Relaxed crystal structures

SrCl2 (Fm-3m), relaxed in r2SCAN:
{"group": "Fm-3m", "cell": {"a": 6.994}, "sites": [["Sr", "4a", 0, 0, 0], ["Cl", "8c", 0.25, 0.25, 0.25]]}
